Relaxed surfaces of MgHg2Cd2Se5 (I-4m2)

Miller indices refer to the conventional cell with roughly a = 4.4 Å, c = 30.8 Å. A slab's termination, or an adsorbate's site, needn't be the most stable one. Unless it was free, the lattice is the bulk crystal's, which may come from another functional.

A (001) slab (4 Cd, 4 Hg, 2 Mg and 10 Se atoms), relaxed in r2SCAN+rVV10 with the first 10 atoms held:
20
Lattice="6.0914 0 0 0 6.0914 0 0 0 29.5469" pbc="T T F"
Se 4.569 1.523 11.86
Se 1.523 4.569 11.86
Cd 0 0 13.386
Cd 3.046 3.046 13.386
Se 1.523 1.523 14.924
Se 4.569 4.569 14.924
Mg 3.046 0 16.328
Mg 0 3.046 16.328
Se 4.569 1.523 17.733
Se 1.523 4.569 17.733
Hg 0 0 8.503
Se 1.729 1.729 8.659
Se 4.362 4.362 8.659
Hg 3.046 0 10.276
Hg 0 3.046 10.277
Cd 0 0 19.291
Cd 3.046 3.046 19.291
Se 1.727 1.319 20.88
Se 4.364 4.773 20.88
Hg 0 3.046 21.044

A (1 1 10) slab (10 Cd, 10 Hg, 5 Mg and 25 Se atoms), relaxed in r2SCAN+rVV10:
50
Lattice="6.0914 0 0 0 21.4928 0 0 0 23.1361" pbc="T T F"
Se 4.594 6.44 6.975
Se 4.602 10.756 6.988
Se 4.574 2.077 7.1
Se 4.504 15.099 7.086
Se 4.471 19.405 7.239
Cd 5.766 4.264 7.748
Hg 5.821 8.596 7.774
Hg 5.753 12.951 7.792
Cd 5.732 17.245 7.824
Mg 5.771 21.473 7.771
Hg 3.264 6.439 9.227
Hg 3.25 10.75 9.223
Cd 3.163 2.088 9.315
Se 1.672 4.275 9.395
Cd 3.172 15.085 9.356
Mg 3.122 19.334 9.398
Se 1.614 21.42 9.388
Se 1.682 8.592 9.475
Se 1.653 12.911 9.469
Se 1.614 17.24 9.511
Hg 0.073 4.258 11.525
Se 4.629 19.253 11.528
Cd 0.079 21.432 11.549
Se 4.615 2.083 11.566
Se 4.621 6.43 11.568
Hg 0.073 8.603 11.611
Se 4.615 10.778 11.57
Cd 0.079 12.922 11.587
Se 4.629 15.101 11.608
Mg 0.083 17.177 11.568
Se 1.614 17.114 13.625
Se 1.682 4.269 13.661
Se 1.672 8.586 13.741
Se 1.614 12.934 13.748
Mg 3.122 15.02 13.739
Se 1.653 21.442 13.667
Cd 3.163 10.773 13.821
Cd 3.172 19.269 13.78
Hg 3.25 2.111 13.913
Hg 3.264 6.422 13.909
Cd 5.732 17.108 15.312
Hg 5.753 21.403 15.344
Hg 5.821 4.265 15.362
Cd 5.766 8.597 15.388
Mg 5.771 12.881 15.366
Se 4.471 14.949 15.897
Se 4.574 10.784 16.036
Se 4.602 2.105 16.148
Se 4.504 19.254 16.05
Se 4.594 6.421 16.162

A (001) slab (2 Cd, 2 Hg, 1 Mg and 5 Se atoms), relaxed in r2SCAN+rVV10 with the first 4 atoms held:
10
Lattice="4.3072 0 0 0 4.3072 0 0 0 27.9921" pbc="T T F"
Cd 0 0 11.831
Se 0 2.154 13.369
Mg 2.154 2.154 14.773
Se 2.154 0 16.178
Se 0 2.154 7.25
Hg 2.154 2.154 8.664
Se 2.154 0 10.331
Cd 0 0 17.699
Se 0 2.154 19.277
Hg 2.154 2.154 20.887

A (100) slab (10 Cd, 10 Hg, 5 Mg and 25 Se atoms), relaxed in r2SCAN+rVV10:
50
Lattice="4.3072 0 0 0 30.3339 0 0 0 22.9945" pbc="T T F"
Se 2.154 7.573 6.945
Se 2.154 19.656 6.906
Se 2.154 1.401 7.016
Se 2.154 25.906 7.01
Se 2.154 13.804 7.116
Mg 0 0.283 7.634
Hg 0 6.34 7.71
Cd 0 12.547 7.744
Cd 0 18.456 7.682
Hg 0 24.667 7.748
Hg 2.154 21.027 9.14
Cd 2.154 2.796 9.235
Hg 2.154 8.931 9.19
Mg 2.154 15.09 9.316
Se 0 22.615 9.345
Cd 2.154 27.245 9.274
Se 0 4.342 9.367
Se 0 10.525 9.365
Se 0 16.512 9.39
Se 0 28.797 9.387
Se 2.154 1.348 11.497
Hg 0 5.958 11.497
Se 2.154 7.523 11.497
Cd 0 12.084 11.497
Se 2.154 13.668 11.497
Cd 0 18.121 11.497
Se 2.154 19.661 11.497
Hg 0 24.18 11.497
Se 2.154 25.766 11.497
Mg 0 30.248 11.497
Se 0 4.342 13.627
Se 0 10.525 13.629
Se 0 16.512 13.605
Se 0 22.615 13.649
Se 0 28.797 13.607
Mg 2.154 15.09 13.678
Cd 2.154 27.245 13.72
Cd 2.154 2.796 13.76
Hg 2.154 8.931 13.804
Hg 2.154 21.027 13.855
Hg 0 24.667 15.247
Hg 0 6.34 15.285
Cd 0 12.547 15.251
Cd 0 18.456 15.313
Mg 0 0.283 15.36
Se 2.154 13.804 15.878
Se 2.154 1.401 15.979
Se 2.154 7.573 16.05
Se 2.154 25.906 15.985
Se 2.154 19.656 16.088

A (101) slab (6 Cd, 6 Hg, 3 Mg and 15 Se atoms), relaxed in r2SCAN+rVV10 with the first 10 atoms held:
30
Lattice="4.3072 0 0 -2.1536 15.3191 0 0 0 26.5169" pbc="T T F"
Hg 2.154 8.139 11.454
Se 0 9.684 11.674
Mg 2.154 14.108 12.302
Se 2.154 0.179 12.499
Hg 0 4.758 13.15
Se 2.154 6.297 13.368
Cd 0 10.892 14.021
Se 2.154 12.415 14.237
Cd 2.154 1.4 14.848
Se 0 2.91 15.062
Se 0 10.53 7.252
Hg 2.154 9.249 7.778
Se 2.154 0.869 7.97
Mg 2.154 15.001 8.437
Se 2.154 6.902 8.954
Hg 0 5.5 9.483
Cd 0 11.483 9.747
Se 2.154 13.003 9.979
Cd 2.154 1.822 10.416
Se 0 3.352 10.802
Se 0 8.917 15.751
Hg 2.154 7.308 15.99
Mg 2.154 13.449 16.647
Se 0 14.843 16.7
Hg 0 4.172 17.584
Cd 0 10.627 17.707
Se 2.154 5.665 17.903
Se 2.154 11.76 18.542
Cd 2.154 1.299 18.619
Se 0 2.335 19.522
